Relaxed structures from a DFT study of CHF3 adsorbed on amorphous SiO2 with 4.1 Si-CH3 per nm²

They can include metastable forms and reference structures, such as a clean host or a free molecule. Learned potentials proposed many of the starting structures, and made any amorphous part.

A slab (C7F3H25O54Si29), relaxed in r2SCAN+rVV10 with the first 34 atoms held:
118
Lattice="12.0481 0 0 -0.1842 12.0409 0 0 0 28" pbc="T T F"
H 6.495 8.504 5
H 1.397 2.37 5.221
H 5.891 4.253 5.189
H 11.44 11.547 5.236
O 0.269 11.591 5.618
O 0.771 2.226 5.933
O 8.161 3.645 6.092
H 10.633 4.226 6.212
Si 6.606 3.958 6.436
Si 6.571 8.685 6.449
Si 0.771 0.764 6.654
O 7.192 10.182 6.744
H 2.94 4.14 6.884
Si 9.444 3.98 7.027
O 5.941 2.668 7.147
O 7.549 7.546 7.092
O 5.076 8.57 7.086
O 2.237 0.405 7.21
O 6.488 5.182 7.481
O 9.145 0.083 7.704
O 11.695 0.874 7.784
O 9.067 5.368 7.81
O 3.884 10.753 7.875
O 9.703 2.679 7.951
Si 7.654 6.183 7.968
Si 7.948 10.878 8
Si 3.326 0.06 8.346
Si 10.2 1.178 8.301
Si 4.285 9.267 8.312
O 8.806 9.659 8.647
O 2.967 8.441 8.835
O 6.863 11.426 9.101
O 5.329 9.28 9.562
O 2.308 11.819 9.685
Si 2.994 4.306 8.335
O 2.991 5.899 8.482
O 4.469 1.164 8.661
Si 5.356 2.519 8.665
O 4.362 3.742 8.986
O 1.774 3.63 9.169
O 7.331 6.457 9.527
Si 2.849 7.032 9.596
O 6.513 2.629 9.812
O 10.335 1.085 9.901
Si 9.223 9.487 10.204
O 1.421 6.818 10.339
O 10.704 10.047 10.432
O 11.715 3.262 10.597
O 4.145 7.033 10.587
Si 1.284 3.341 10.689
O 9.041 7.977 10.719
Si 7.105 11.458 10.71
O 9.022 3.14 10.824
Si 10.442 2.325 10.942
Si 4.98 8.402 10.918
Si 7.572 2.413 11.024
Si 7.703 7.089 10.965
Si 2.023 0.32 11.127
O 7.919 0.845 11.061
O 8.205 10.361 11.092
O 1.993 1.956 11.207
O 0.337 11.862 11.355
O 6.422 7.962 11.515
O 1.669 4.598 11.677
Si 11.457 10.609 11.744
O 5.884 11.226 11.743
Si 1.176 6.158 11.808
O 3.966 9.261 11.843
O 8.063 5.989 12.07
O 0.343 9.365 12.182
O 2.797 11.682 12.252
O 10.732 1.759 12.414
O 11.726 6.202 12.439
O 7.046 2.734 12.532
O 1.957 7.208 12.797
Si 3.381 10.314 12.933
O 10.409 11.185 12.856
H 10.406 4.315 13.152
H 8.938 3.43 13.29
Si 1.164 8.555 13.321
H 3.653 1.97 13.416
Si 5.991 11.205 13.406
Si 10.306 0.638 13.507
Si 8.574 5.831 13.622
C 9.491 4.234 13.74
H 8.309 10.342 13.694
O 8.736 0.952 13.824
H 7.08 9.09 13.75
O 6.178 0.697 13.911
Si 7.343 1.815 13.888
O 2.264 9.591 13.862
O 4.565 10.665 13.944
Si 11.329 6.647 14.001
O 9.735 6.946 13.998
F 1.867 2.589 14.105
C 7.311 10.112 14.056
C 3.129 2.193 14.345
O 0.056 8.048 14.377
H 6.304 5.411 14.459
H 6.748 7.109 14.616
C 7.118 6.088 14.726
H 9.764 3.963 14.757
H -0.049 4.392 14.847
H 0.296 0.563 14.863
C 11.29 0.775 15.049
F 3.743 3.181 15.018
F 3.077 1.118 15.137
H 7.306 10.15 15.148
C -0.073 5.413 15.221
H 11.219 1.773 15.487
C 7.159 2.736 15.467
H 6.16 3.171 15.524
H 0.951 5.699 15.473
H 7.887 3.516 15.658
H 10.931 0.053 15.786
H 7.363 5.937 15.779
H 11.398 5.429 16.149
H 7.233 1.995 16.268

A slab (C7F3H25O54Si29), relaxed in r2SCAN+rVV10 with the first 34 atoms held:
118
Lattice="12.0481 0 0 -0.1842 12.0409 0 0 0 28" pbc="T T F"
H 6.495 8.504 5
H 1.397 2.37 5.221
H 5.891 4.253 5.189
H 11.44 11.547 5.236
O 0.269 11.591 5.618
O 0.771 2.226 5.933
O 8.161 3.645 6.092
H 10.633 4.226 6.212
Si 6.606 3.958 6.436
Si 6.571 8.685 6.449
Si 0.771 0.764 6.654
O 7.192 10.182 6.744
H 2.94 4.14 6.884
Si 9.444 3.98 7.027
O 5.941 2.668 7.147
O 7.549 7.546 7.092
O 5.076 8.57 7.086
O 2.237 0.405 7.21
O 6.488 5.182 7.481
O 9.145 0.083 7.704
O 11.695 0.874 7.784
O 9.067 5.368 7.81
O 3.884 10.753 7.875
O 9.703 2.679 7.951
Si 7.654 6.183 7.968
Si 7.948 10.878 8
Si 3.326 0.06 8.346
Si 10.2 1.178 8.301
Si 4.285 9.267 8.312
O 8.806 9.659 8.647
O 2.967 8.441 8.835
O 6.863 11.426 9.101
O 5.329 9.28 9.562
O 2.308 11.819 9.685
Si 2.995 4.306 8.336
O 2.99 5.899 8.482
O 4.469 1.165 8.661
Si 5.356 2.519 8.666
O 4.365 3.744 8.985
O 1.778 3.629 9.171
O 7.331 6.456 9.527
Si 2.85 7.031 9.596
O 6.515 2.628 9.811
O 10.334 1.084 9.901
Si 9.222 9.487 10.204
O 1.422 6.819 10.34
O 10.702 10.049 10.438
O 11.716 3.261 10.592
O 4.147 7.032 10.585
Si 1.285 3.341 10.691
O 9.043 7.976 10.717
Si 7.105 11.459 10.71
O 9.023 3.142 10.817
Si 10.442 2.327 10.937
Si 4.985 8.398 10.917
Si 7.574 2.414 11.022
Si 7.707 7.086 10.965
Si 2.02 0.322 11.125
O 7.921 0.845 11.062
O 8.202 10.359 11.093
O 1.991 1.956 11.213
O 0.333 11.864 11.354
O 6.426 7.96 11.514
O 1.661 4.598 11.679
Si 11.456 10.612 11.749
O 5.882 11.229 11.743
Si 1.174 6.159 11.808
O 3.977 9.255 11.851
O 8.07 5.986 12.068
O 0.343 9.37 12.188
O 2.791 11.674 12.25
O 10.729 1.763 12.411
O 11.723 6.208 12.438
O 7.055 2.737 12.531
O 1.955 7.208 12.797
Si 3.38 10.308 12.931
O 10.411 11.19 12.864
H 10.408 4.318 13.153
H 8.944 3.429 13.294
Si 1.162 8.553 13.323
Si 5.989 11.21 13.404
Si 10.307 0.646 13.508
H 3.716 1.565 13.623
Si 8.573 5.83 13.622
C 9.495 4.236 13.743
H 8.3 10.339 13.699
O 8.739 0.955 13.833
H 7.069 9.09 13.752
O 6.183 0.702 13.909
Si 7.347 1.822 13.888
F 3.989 3.539 13.873
O 2.267 9.586 13.864
O 4.554 10.689 13.944
Si 11.327 6.647 14.001
O 9.732 6.946 14.002
C 7.301 10.111 14.058
F 2.071 2.57 14.201
C 3.404 2.395 14.256
H 6.296 5.413 14.433
O 0.055 8.048 14.381
H 6.742 7.107 14.608
C 7.109 6.084 14.716
H 0.318 0.645 14.829
H 9.771 3.967 14.761
H -0.027 4.394 14.829
C 11.307 0.807 15.038
C -0.074 5.41 15.218
H 7.293 10.149 15.15
H 11.2 1.798 15.483
F 3.733 2.17 15.536
C 7.151 2.748 15.463
H 6.173 3.23 15.489
H 0.94 5.71 15.491
H 7.909 3.492 15.677
H 10.996 0.066 15.777
H 7.341 5.925 15.77
H 11.382 5.401 16.135
H 7.164 2.004 16.264
